Relaxed structures from a DFT study of the reaction SiH3* → SiH2* + H* (decomposition of an adsorbed fragment; the group's H moves to a surface Si atom that is three or more bonds from its site, and its Si atom bonds to a surface Si atom that is two bonds from its site) at the two atoms of one dimer (Si-SiH3 and Si-H) on otherwise clean Si(001)-2×1, with one P atom just under the site

They can include metastable forms and reference structures, such as a clean host or a free molecule. Learned potentials proposed many of the starting structures, and made any amorphous part.

A slab (H36PSi112, net moment 1 μB), relaxed in r2SCAN+rVV10 with the first 64 atoms held:
149
Lattice="15.3748 0 0 0 15.3748 0 0 0 25" pbc="T T F"
H 1.922 0.789 6
H 5.766 0.789 6
H 9.609 0.789 6
H 13.453 0.789 6
H 1.922 3.055 6
H 5.766 3.055 6
H 9.609 3.055 6
H 13.453 3.055 6
H 1.922 4.633 6
H 5.766 4.633 6
H 9.609 4.633 6
H 13.453 4.633 6
H 1.922 6.899 6
H 5.766 6.899 6
H 9.609 6.899 6
H 13.453 6.899 6
H 1.922 8.476 6
H 5.766 8.476 6
H 9.609 8.476 6
H 13.453 8.476 6
H 1.922 10.742 6
H 5.766 10.742 6
H 9.609 10.742 6
H 13.453 10.742 6
H 1.922 12.32 6
H 5.766 12.32 6
H 9.609 12.32 6
H 13.453 12.32 6
H 1.922 14.586 6
H 5.766 14.586 6
H 9.609 14.586 6
H 13.453 14.586 6
Si 1.922 1.922 6.968
Si 5.766 1.922 6.968
Si 9.609 1.922 6.968
Si 13.453 1.922 6.968
Si 1.922 5.766 6.968
Si 5.766 5.766 6.968
Si 9.609 5.766 6.968
Si 13.453 5.766 6.968
Si 1.922 9.609 6.968
Si 5.766 9.609 6.968
Si 9.609 9.609 6.968
Si 13.453 9.609 6.968
Si 1.922 13.453 6.968
Si 5.766 13.453 6.968
Si 9.609 13.453 6.968
Si 13.453 13.453 6.968
Si 0 1.922 8.327
Si 3.844 1.922 8.327
Si 7.687 1.922 8.327
Si 11.531 1.922 8.327
Si 0 5.766 8.327
Si 3.844 5.766 8.327
Si 7.687 5.766 8.327
Si 11.531 5.766 8.327
Si 0 9.609 8.327
Si 3.844 9.609 8.327
Si 7.687 9.609 8.327
Si 11.531 9.609 8.327
Si 0 13.453 8.327
Si 3.844 13.453 8.327
Si 7.687 13.453 8.327
Si 11.531 13.453 8.327
Si 3.887 0 9.691
Si 7.663 0.001 9.695
Si 11.568 0.007 9.706
Si 15.344 0.001 9.693
Si 3.853 3.842 9.678
Si 7.634 3.841 9.665
Si 11.587 3.836 9.667
Si 15.342 3.842 9.683
Si 3.883 7.691 9.675
Si 7.659 7.692 9.664
Si 11.613 7.694 9.667
Si 15.37 7.689 9.681
Si 3.858 11.53 9.693
Si 7.628 11.528 9.695
Si 11.535 11.525 9.704
Si 15.318 11.532 9.689
Si 9.608 3.795 10.888
Si 9.639 7.731 10.886
Si 1.932 -0.001 10.959
Si 9.607 0.011 10.992
Si 1.912 3.843 10.969
Si 1.948 7.693 10.962
Si 1.895 11.536 10.96
Si 9.568 11.514 10.99
Si 5.746 3.813 11.108
Si 13.456 3.827 11.132
Si 5.78 7.727 11.107
Si 13.492 7.694 11.129
Si 13.423 11.536 11.147
Si 5.784 15.367 11.146
Si 13.462 0.006 11.159
Si 5.741 11.531 11.153
Si 9.73 5.764 12.08
Si 1.911 1.918 12.283
Si 9.593 1.951 12.317
Si 1.974 5.771 12.28
Si 1.915 9.615 12.279
Si 9.557 9.573 12.314
Si 9.586 13.448 12.312
Si 1.911 13.455 12.284
Si 5.745 5.77 12.436
Si 13.522 5.763 12.506
Si 13.469 9.604 12.546
Si 5.73 1.92 12.55
Si 13.443 1.929 12.576
Si 5.746 9.61 12.569
Si 5.745 13.451 12.566
Si 13.449 13.454 12.566
P 7.892 5.774 13.394
Si 11.456 5.762 13.681
Si 3.718 1.803 13.806
Si 11.388 1.893 13.822
Si 0.106 2.026 13.814
Si 7.735 2.036 13.832
Si 0.153 5.665 13.8
Si 3.789 5.871 13.831
Si 3.721 9.513 13.805
Si 11.421 9.556 13.777
Si 0.112 9.715 13.816
Si 7.766 13.347 13.833
Si 0.102 13.353 13.813
Si 3.719 13.559 13.811
Si 11.417 13.554 13.827
Si 7.761 9.591 13.856
Si 0.975 0.001 14.54
Si 2.892 3.841 14.527
Si 1.004 7.693 14.528
Si 2.85 11.535 14.536
Si 8.663 0.01 14.602
Si 10.499 11.542 14.568
Si 10.799 3.897 14.933
Si 8.394 4.099 14.906
Si 8.342 7.471 14.896
Si 10.75 7.611 14.936
Si 10.887 0.033 15.216
Si 8.284 11.479 15.239
Si 0.669 3.849 15.254
Si 3.229 7.699 15.267
Si 0.629 11.535 15.265
Si 3.199 15.371 15.272
H 11.242 4.006 16.355
H 6.098 5.756 16.418
Si 7.588 5.775 16.43
H 11.221 7.55 16.35
H 8.073 5.771 17.835

A slab (H36PSi112, net moment 1 μB), relaxed in r2SCAN+rVV10 with the first 64 atoms held:
149
Lattice="15.3748 0 0 0 15.3748 0 0 0 25" pbc="T T F"
H 1.922 0.789 6
H 5.766 0.789 6
H 9.609 0.789 6
H 13.453 0.789 6
H 1.922 3.055 6
H 5.766 3.055 6
H 9.609 3.055 6
H 13.453 3.055 6
H 1.922 4.633 6
H 5.766 4.633 6
H 9.609 4.633 6
H 13.453 4.633 6
H 1.922 6.899 6
H 5.766 6.899 6
H 9.609 6.899 6
H 13.453 6.899 6
H 1.922 8.476 6
H 5.766 8.476 6
H 9.609 8.476 6
H 13.453 8.476 6
H 1.922 10.742 6
H 5.766 10.742 6
H 9.609 10.742 6
H 13.453 10.742 6
H 1.922 12.32 6
H 5.766 12.32 6
H 9.609 12.32 6
H 13.453 12.32 6
H 1.922 14.586 6
H 5.766 14.586 6
H 9.609 14.586 6
H 13.453 14.586 6
Si 1.922 1.922 6.968
Si 5.766 1.922 6.968
Si 9.609 1.922 6.968
Si 13.453 1.922 6.968
Si 1.922 5.766 6.968
Si 5.766 5.766 6.968
Si 9.609 5.766 6.968
Si 13.453 5.766 6.968
Si 1.922 9.609 6.968
Si 5.766 9.609 6.968
Si 9.609 9.609 6.968
Si 13.453 9.609 6.968
Si 1.922 13.453 6.968
Si 5.766 13.453 6.968
Si 9.609 13.453 6.968
Si 13.453 13.453 6.968
Si 0 1.922 8.327
Si 3.844 1.922 8.327
Si 7.687 1.922 8.327
Si 11.531 1.922 8.327
Si 0 5.766 8.327
Si 3.844 5.766 8.327
Si 7.687 5.766 8.327
Si 11.531 5.766 8.327
Si 0 9.609 8.327
Si 3.844 9.609 8.327
Si 7.687 9.609 8.327
Si 11.531 9.609 8.327
Si 0 13.453 8.327
Si 3.844 13.453 8.327
Si 7.687 13.453 8.327
Si 11.531 13.453 8.327
Si 15.335 -0.001 9.696
Si 7.64 3.847 9.691
Si 15.313 3.844 9.684
Si 3.871 3.851 9.699
Si 11.533 3.853 9.704
Si 3.893 7.678 9.667
Si 7.665 7.686 9.663
Si 11.601 7.67 9.672
Si 15.36 7.684 9.684
Si 3.854 11.539 9.674
Si 7.635 11.533 9.672
Si 11.58 11.546 9.659
Si 15.321 11.534 9.677
Si 3.905 15.372 9.689
Si 7.674 15.371 9.701
Si 11.553 15.367 9.717
Si 1.941 0.003 10.937
Si 1.895 3.845 10.946
Si 1.955 7.686 10.942
Si 9.631 7.657 10.903
Si 1.895 11.535 10.941
Si 9.617 11.576 10.886
Si 9.568 3.845 10.998
Si 9.601 15.356 11.028
Si 13.425 3.834 11.143
Si 5.782 7.682 11.099
Si 13.482 7.676 11.136
Si 13.443 11.539 11.131
Si 5.733 11.558 11.108
Si 5.765 3.837 11.161
Si 5.795 15.373 11.153
Si 13.452 15.372 11.168
Si 9.73 9.624 12.085
Si 1.918 1.921 12.271
Si 9.597 1.923 12.333
Si 1.948 5.769 12.274
Si 9.582 5.794 12.307
Si 1.943 9.611 12.264
Si 9.577 13.401 12.341
Si 1.908 13.458 12.268
Si 5.732 9.617 12.448
Si 13.449 5.756 12.545
Si 13.489 9.608 12.517
Si 5.777 1.914 12.569
Si 13.427 1.928 12.576
Si 5.803 5.79 12.551
Si 5.761 13.444 12.569
Si 13.423 13.438 12.574
Si 7.868 9.617 13.408
Si 11.437 9.606 13.695
Si 3.738 1.81 13.799
Si 11.396 1.9 13.839
Si 0.099 2.027 13.803
Si 7.781 2.08 13.844
Si 0.115 5.652 13.806
P 7.813 5.794 13.809
Si 11.403 5.75 13.796
Si 3.771 5.876 13.826
Si 3.763 9.506 13.798
Si 0.126 9.711 13.792
Si 0.094 13.34 13.806
Si 11.382 13.446 13.836
Si 3.725 13.569 13.798
Si 7.75 13.33 13.9
Si 2.872 3.842 14.542
Si 1.002 7.681 14.532
Si 2.864 11.533 14.529
Si 0.98 15.37 14.538
Si 8.641 0.028 14.59
Si 10.63 3.853 14.909
Si 10.783 7.716 14.928
Si 8.39 7.859 14.853
Si 8.411 11.262 15.001
Si 10.809 11.459 14.983
Si 10.864 15.36 15.122
Si 3.206 0.002 15.264
Si 0.646 3.839 15.259
Si 8.236 3.967 15.294
Si 3.23 7.698 15.266
Si 0.642 11.522 15.255
H 11.245 7.774 16.346
H 6.076 9.524 16.254
Si 7.559 9.497 16.423
H 11.346 11.373 16.373
H 7.865 9.425 17.881

A slab (H38PSi112, net moment 1 μB), relaxed in r2SCAN+rVV10 with the first 64 atoms held:
151
Lattice="15.3748 0 0 0 15.3748 0 0 0 25" pbc="T T F"
H 1.922 0.789 6
H 5.766 0.789 6
H 9.609 0.789 6
H 13.453 0.789 6
H 1.922 3.055 6
H 5.766 3.055 6
H 9.609 3.055 6
H 13.453 3.055 6
H 1.922 4.633 6
H 5.766 4.633 6
H 9.609 4.633 6
H 13.453 4.633 6
H 1.922 6.899 6
H 5.766 6.899 6
H 9.609 6.899 6
H 13.453 6.899 6
H 1.922 8.476 6
H 5.766 8.476 6
H 9.609 8.476 6
H 13.453 8.476 6
H 1.922 10.742 6
H 5.766 10.742 6
H 9.609 10.742 6
H 13.453 10.742 6
H 1.922 12.32 6
H 5.766 12.32 6
H 9.609 12.32 6
H 13.453 12.32 6
H 1.922 14.586 6
H 5.766 14.586 6
H 9.609 14.586 6
H 13.453 14.586 6
Si 1.922 1.922 6.968
Si 5.766 1.922 6.968
Si 9.609 1.922 6.968
Si 13.453 1.922 6.968
Si 1.922 5.766 6.968
Si 5.766 5.766 6.968
Si 9.609 5.766 6.968
Si 13.453 5.766 6.968
Si 1.922 9.609 6.968
Si 5.766 9.609 6.968
Si 9.609 9.609 6.968
Si 13.453 9.609 6.968
Si 1.922 13.453 6.968
Si 5.766 13.453 6.968
Si 9.609 13.453 6.968
Si 13.453 13.453 6.968
Si 0 1.922 8.327
Si 3.844 1.922 8.327
Si 7.687 1.922 8.327
Si 11.531 1.922 8.327
Si 0 5.766 8.327
Si 3.844 5.766 8.327
Si 7.687 5.766 8.327
Si 11.531 5.766 8.327
Si 0 9.609 8.327
Si 3.844 9.609 8.327
Si 7.687 9.609 8.327
Si 11.531 9.609 8.327
Si 0 13.453 8.327
Si 3.844 13.453 8.327
Si 7.687 13.453 8.327
Si 11.531 13.453 8.327
Si 3.877 0.001 9.689
Si 7.648 0.001 9.694
Si 11.552 0.005 9.712
Si 15.343 0.001 9.692
Si 3.862 3.84 9.68
Si 7.642 3.839 9.67
Si 11.599 3.838 9.661
Si 15.357 3.843 9.679
Si 3.871 7.689 9.671
Si 7.655 7.692 9.666
Si 11.603 7.696 9.674
Si 15.363 7.689 9.684
Si 3.863 11.531 9.694
Si 7.634 11.529 9.694
Si 11.551 11.523 9.694
Si 15.33 11.53 9.685
Si 9.627 3.799 10.885
Si 9.627 7.74 10.902
Si 1.926 -0.001 10.965
Si 9.584 0.008 11.002
Si 1.922 3.844 10.973
Si 1.94 7.692 10.967
Si 1.902 11.535 10.963
Si 9.587 11.511 10.971
Si 5.754 3.805 11.117
Si 13.47 3.838 11.118
Si 5.768 7.72 11.096
Si 13.483 7.697 11.136
Si 13.438 11.524 11.136
Si 5.767 15.372 11.143
Si 13.453 0.002 11.15
Si 5.749 11.537 11.155
Si 9.727 5.764 12.087
Si 1.916 1.919 12.286
Si 9.557 1.958 12.32
Si 1.972 5.771 12.284
Si 1.908 9.615 12.282
Si 9.57 9.589 12.318
Si 9.563 13.434 12.297
Si 1.909 13.453 12.286
Si 5.736 5.769 12.434
Si 13.475 1.935 12.547
Si 13.525 5.761 12.508
Si 13.465 13.446 12.545
Si 5.739 1.914 12.566
Si 5.725 9.603 12.551
Si 13.458 9.606 12.558
Si 5.743 13.46 12.566
P 7.884 5.762 13.393
Si 11.456 5.766 13.684
Si 3.719 1.809 13.808
Si 0.115 2.033 13.817
Si 11.425 1.99 13.784
Si 0.154 5.665 13.803
Si 3.784 5.872 13.833
Si 3.712 9.509 13.805
Si 7.736 9.537 13.828
Si 11.399 9.6 13.788
Si 0.107 9.711 13.816
Si 0.102 13.345 13.813
Si 11.421 13.395 13.778
Si 7.775 13.482 13.818
Si 3.716 13.559 13.81
Si 7.752 1.95 13.854
Si 0.963 -0.001 14.528
Si 2.893 3.844 14.53
Si 0.998 7.692 14.529
Si 2.848 11.535 14.527
Si 10.48 0.008 14.552
Si 10.74 3.927 14.945
Si 8.333 4.069 14.902
Si 8.362 7.453 14.894
Si 10.772 7.627 14.929
Si 8.348 11.504 15.023
Si 10.756 11.503 15.024
Si 8.277 0.023 15.166
Si 0.668 3.853 15.264
Si 3.224 7.698 15.273
Si 0.627 11.53 15.268
Si 3.184 15.372 15.262
H 11.229 7.545 16.348
H 11.212 3.988 16.359
H 6.076 5.785 16.397
Si 7.567 5.773 16.421
H 7.842 11.506 16.427
H 11.305 11.518 16.411
H 8.033 5.777 17.833

A slab (H36PSi112, net moment 1 μB), relaxed in r2SCAN+rVV10 with the first 64 atoms held:
149
Lattice="15.3748 0 0 0 15.3748 0 0 0 25" pbc="T T F"
H 1.922 0.789 6
H 5.766 0.789 6
H 9.609 0.789 6
H 13.453 0.789 6
H 1.922 3.055 6
H 5.766 3.055 6
H 9.609 3.055 6
H 13.453 3.055 6
H 1.922 4.633 6
H 5.766 4.633 6
H 9.609 4.633 6
H 13.453 4.633 6
H 1.922 6.899 6
H 5.766 6.899 6
H 9.609 6.899 6
H 13.453 6.899 6
H 1.922 8.476 6
H 5.766 8.476 6
H 9.609 8.476 6
H 13.453 8.476 6
H 1.922 10.742 6
H 5.766 10.742 6
H 9.609 10.742 6
H 13.453 10.742 6
H 1.922 12.32 6
H 5.766 12.32 6
H 9.609 12.32 6
H 13.453 12.32 6
H 1.922 14.586 6
H 5.766 14.586 6
H 9.609 14.586 6
H 13.453 14.586 6
Si 1.922 1.922 6.968
Si 5.766 1.922 6.968
Si 9.609 1.922 6.968
Si 13.453 1.922 6.968
Si 1.922 5.766 6.968
Si 5.766 5.766 6.968
Si 9.609 5.766 6.968
Si 13.453 5.766 6.968
Si 1.922 9.609 6.968
Si 5.766 9.609 6.968
Si 9.609 9.609 6.968
Si 13.453 9.609 6.968
Si 1.922 13.453 6.968
Si 5.766 13.453 6.968
Si 9.609 13.453 6.968
Si 13.453 13.453 6.968
Si 0 1.922 8.327
Si 3.844 1.922 8.327
Si 7.687 1.922 8.327
Si 11.531 1.922 8.327
Si 0 5.766 8.327
Si 3.844 5.766 8.327
Si 7.687 5.766 8.327
Si 11.531 5.766 8.327
Si 0 9.609 8.327
Si 3.844 9.609 8.327
Si 7.687 9.609 8.327
Si 11.531 9.609 8.327
Si 0 13.453 8.327
Si 3.844 13.453 8.327
Si 7.687 13.453 8.327
Si 11.531 13.453 8.327
Si 3.899 0.003 9.685
Si 7.658 0 9.692
Si 11.544 0.005 9.715
Si 15.335 0.002 9.695
Si 3.872 3.84 9.684
Si 7.654 3.838 9.676
Si 11.59 3.837 9.663
Si 15.334 3.843 9.675
Si 3.888 7.689 9.665
Si 7.664 7.693 9.664
Si 11.595 7.696 9.678
Si 15.351 7.687 9.688
Si 3.871 11.531 9.696
Si 7.641 11.529 9.695
Si 11.542 11.523 9.693
Si 15.314 11.53 9.678
Si 1.94 0.003 10.938
Si 1.908 3.846 10.944
Si 9.631 3.792 10.906
Si 1.949 7.69 10.94
Si 9.625 7.727 10.915
Si 1.892 11.536 10.939
Si 9.582 0.016 11.013
Si 9.587 11.512 10.982
Si 5.782 0.008 11.147
Si 5.765 3.805 11.126
Si 13.459 3.837 11.125
Si 5.778 7.717 11.093
Si 13.472 7.682 11.149
Si 13.43 11.524 11.133
Si 13.448 0.013 11.16
Si 5.756 11.539 11.16
Si 9.747 5.756 12.104
Si 1.92 1.923 12.27
Si 1.968 5.771 12.27
Si 1.909 9.613 12.264
Si 9.569 9.588 12.32
Si 9.565 13.437 12.3
Si 1.915 13.457 12.268
Si 9.574 1.951 12.351
Si 5.78 5.774 12.439
Si 13.465 5.748 12.535
Si 13.452 13.445 12.541
Si 5.788 1.919 12.588
Si 13.43 1.943 12.567
Si 5.749 9.596 12.551
Si 13.44 9.607 12.553
Si 5.77 13.469 12.566
P 7.906 5.748 13.406
Si 3.741 1.806 13.796
Si 0.1 2.041 13.801
Si 11.409 2.095 13.844
Si 0.13 5.655 13.791
Si 11.416 5.658 13.754
Si 3.801 5.874 13.817
Si 3.723 9.501 13.794
Si 7.749 9.523 13.845
Si 11.398 9.584 13.796
Si 0.098 9.715 13.805
Si 0.099 13.344 13.801
Si 11.422 13.418 13.785
Si 7.789 13.51 13.834
Si 3.732 13.568 13.799
Si 7.791 1.976 13.901
Si 0.975 0.005 14.531
Si 10.528 0.065 14.543
Si 2.886 3.843 14.53
Si 0.994 7.685 14.534
Si 2.853 11.536 14.531
Si 8.483 4.077 14.93
Si 8.38 7.44 14.907
Si 10.792 7.595 14.923
Si 8.339 11.512 15.02
Si 10.737 11.509 14.965
Si 8.319 0.034 15.191
Si 3.198 0.001 15.26
Si 0.662 3.852 15.256
Si 10.88 3.932 15.282
Si 3.226 7.691 15.261
Si 0.63 11.531 15.258
H 6.087 5.758 16.317
H 11.245 7.561 16.345
Si 7.578 5.743 16.41
H 7.841 11.512 16.426
H 7.968 5.791 17.845
